Relaxed surfaces of Pt2HgSb (Pbcm)

Miller indices refer to the conventional cell with roughly a = 8.4 Å, b = 7.3 Å, c = 5.6 Å. A slab's termination, or an adsorbate's site, needn't be the most stable one. Unless it was free, the lattice is the bulk crystal's, which may come from another functional.

A (010) slab (8 Hg, 16 Pt and 8 Sb atoms), relaxed in r2SCAN:
32
Lattice="5.5304 0 0 0 8.3526 0 0 0 27.4453" pbc="T T F"
Sb 1.383 7.374 7.17
Hg 1.383 3.159 7.679
Pt 0.002 5.466 8.355
Pt 2.763 5.466 8.355
Pt 2.786 0.87 8.503
Pt 5.51 0.87 8.503
Hg 4.148 3.229 9.357
Sb 4.148 7.251 9.619
Sb 1.383 1.016 10.76
Hg 1.383 5.139 10.867
Pt 2.772 2.935 11.886
Pt 5.523 2.935 11.886
Pt 2.777 7.387 11.966
Pt 5.519 7.387 11.966
Hg 4.148 5.083 13.079
Sb 4.148 1.072 13.169
Sb 1.383 7.28 14.276
Hg 1.383 3.27 14.366
Pt 0.012 0.966 15.479
Pt 2.754 0.966 15.479
Pt 0.007 5.417 15.56
Pt 2.758 5.417 15.56
Hg 4.148 3.213 16.579
Sb 4.148 7.336 16.686
Sb 1.383 1.102 17.827
Hg 1.383 5.123 18.088
Pt 0.021 7.482 18.942
Pt 2.745 7.482 18.942
Pt 2.768 2.886 19.091
Pt 5.528 2.886 19.091
Hg 4.148 5.194 19.766
Sb 4.148 0.978 20.275

A (120) slab (16 Hg, 32 Pt and 16 Sb atoms), relaxed in r2SCAN:
64
Lattice="5.5304 0 0 0 18.1621 0 0 0 27.2256" pbc="T T F"
Sb 1.383 16.375 7.118
Pt 0.003 0.379 7.553
Pt 2.762 0.379 7.553
Sb 1.383 5.562 7.911
Hg 4.148 2.729 7.952
Pt 2.79 7.709 8.463
Pt 5.506 7.709 8.463
Hg 4.148 10.142 8.504
Pt 2.78 15.26 9.141
Pt 5.515 15.26 9.141
Hg 1.383 12.843 9.187
Sb 4.148 17.481 9.44
Hg 1.383 1.784 9.62
Pt 0.025 4.253 9.808
Pt 2.74 4.253 9.808
Sb 4.148 6.392 10.297
Sb 1.383 8.818 10.416
Pt 0 11.043 10.781
Pt 2.765 11.043 10.781
Hg 4.148 13.49 10.884
Sb 1.383 16.052 11.277
Pt 2.775 0.2 11.618
Pt 5.521 0.2 11.618
Hg 4.148 2.745 11.736
Hg 1.383 4.971 12.237
Pt 2.768 7.513 12.339
Pt 5.528 7.513 12.339
Sb 4.148 9.835 12.697
Hg 1.383 12.3 12.958
Pt 2.771 14.738 13.087
Pt 5.525 14.738 13.087
Sb 4.148 16.959 13.523
Sb 1.383 1.203 13.703
Pt 0.005 3.424 14.138
Pt 2.76 3.424 14.138
Hg 4.148 5.862 14.268
Sb 1.383 8.327 14.529
Pt 0.003 10.649 14.887
Pt 2.762 10.649 14.887
Hg 4.148 13.191 14.989
Hg 1.383 15.417 15.49
Pt 0.01 17.962 15.608
Pt 2.755 17.962 15.608
Sb 4.148 2.11 15.948
Hg 1.383 4.672 16.341
Pt 0 7.119 16.444
Pt 2.765 7.119 16.444
Sb 4.148 9.344 16.81
Sb 1.383 11.77 16.929
Pt 2.791 13.909 17.418
Pt 5.505 13.909 17.418
Hg 4.148 16.378 17.605
Sb 1.383 0.681 17.785
Hg 4.148 5.319 18.039
Pt 0.015 2.902 18.084
Pt 2.75 2.902 18.084
Hg 1.383 8.02 18.722
Pt 0.025 10.453 18.763
Pt 2.74 10.453 18.763
Sb 4.148 12.6 19.314
Hg 1.383 15.433 19.273
Pt 2.768 17.783 19.672
Pt 5.528 17.783 19.672
Sb 4.148 1.787 20.108

A (210) slab (12 Hg, 24 Pt and 12 Sb atoms), relaxed in r2SCAN:
48
Lattice="5.5304 0 0 0 16.5216 0 0 0 24.1606" pbc="T T F"
Sb 4.148 9.322 7.095
Sb 4.148 13.304 7.265
Hg 4.148 0.993 7.628
Hg 4.148 5.33 7.937
Pt 0.02 11.264 8.319
Pt 2.745 11.264 8.319
Pt 0.054 7.613 8.413
Pt 2.712 7.613 8.413
Pt 0.003 15.265 8.561
Pt 2.762 15.265 8.561
Pt 0.021 3.1 8.735
Pt 2.744 3.1 8.735
Sb 1.383 0.96 9.522
Sb 1.383 13.219 9.516
Hg 1.383 5.459 9.655
Hg 1.383 9.438 9.986
Hg 4.148 7.274 10.827
Hg 4.148 11.134 10.808
Sb 4.148 15.438 10.888
Sb 4.148 3.163 10.962
Pt 0.014 13.416 11.794
Pt 2.751 13.416 11.794
Pt 0.003 1.017 11.895
Pt 2.762 1.017 11.895
Pt 2.768 5.133 12.265
Pt 5.527 5.133 12.265
Pt 2.779 9.255 12.367
Pt 5.516 9.255 12.367
Sb 1.383 2.986 13.199
Sb 1.383 7.233 13.273
Hg 1.383 15.397 13.333
Hg 1.383 11.537 13.352
Hg 4.148 13.233 14.174
Hg 4.148 0.691 14.506
Sb 4.148 5.189 14.638
Sb 4.148 9.452 14.645
Pt 2.787 3.049 15.426
Pt 5.509 3.049 15.426
Pt 2.768 7.406 15.599
Pt 5.528 7.406 15.599
Pt 2.819 15.058 15.748
Pt 5.477 15.058 15.748
Pt 2.785 11.407 15.842
Pt 5.511 11.407 15.842
Hg 1.383 0.82 16.224
Hg 1.383 5.157 16.532
Sb 1.383 9.367 16.896
Sb 1.383 13.349 17.066

A (110) slab (8 Hg, 16 Pt and 8 Sb atoms), relaxed in r2SCAN:
32
Lattice="5.5304 0 0 0 10.9802 0 0 0 24.9689" pbc="T T F"
Hg 4.148 1.657 7.384
Pt 2.788 10.307 7.992
Pt 5.508 10.307 7.992
Sb 1.383 8.091 8.069
Hg 4.148 5.562 8.92
Pt 0.012 3.214 9.205
Pt 2.753 3.214 9.205
Sb 1.383 1.009 9.499
Sb 4.148 9.701 10.169
Pt 0.019 7.512 10.29
Pt 2.746 7.512 10.29
Hg 1.383 5.096 10.812
Sb 4.148 2.718 11.405
Pt 0.001 0.417 11.765
Pt 2.764 0.417 11.765
Hg 1.383 8.919 12.368
Hg 4.148 6.687 12.601
Pt 2.766 4.209 13.204
Pt 5.53 4.209 13.204
Sb 1.383 1.908 13.564
Hg 4.148 10.511 14.157
Pt 2.784 8.094 14.679
Pt 5.511 8.094 14.679
Sb 1.383 5.905 14.8
Sb 4.148 3.618 15.47
Pt 2.777 1.413 15.763
Pt 5.518 1.413 15.763
Hg 1.383 10.045 16.049
Sb 4.148 7.516 16.9
Pt 0.023 5.3 16.977
Pt 2.742 5.3 16.977
Hg 1.383 2.97 17.585
